Relaxed structures from a DFT study of a free-standing 0.63 nm thick (110) film of RuAl (Pm-3m); 3 atomic layers

They can include metastable forms, forms that only their symmetry keeps from distorting, and reference structures, such as a clean host or a free molecule. Many lattices were held, and may come from another functional.

A film (3 Al and 3 Ru atoms), relaxed in PBEsol:
6
Lattice="2.983 0 0 0 4.2186 0 0 0 19.2" pbc="T T F"
Ru 0 0 7.535
Al 1.492 2.109 7.507
Al 1.492 0 9.6
Ru 0 2.109 9.6
Ru 0 0 11.665
Al 1.492 2.109 11.693

A film (3 Al and 3 Ru atoms), relaxed in r2SCAN:
6
Lattice="2.983 0 0 0 4.2186 0 0 0 19.2" pbc="T T F"
Ru 0 0 7.505
Al 1.492 2.109 7.528
Al 1.492 0 9.6
Ru 0 2.109 9.6
Ru 0 0 11.695
Al 1.492 2.109 11.672
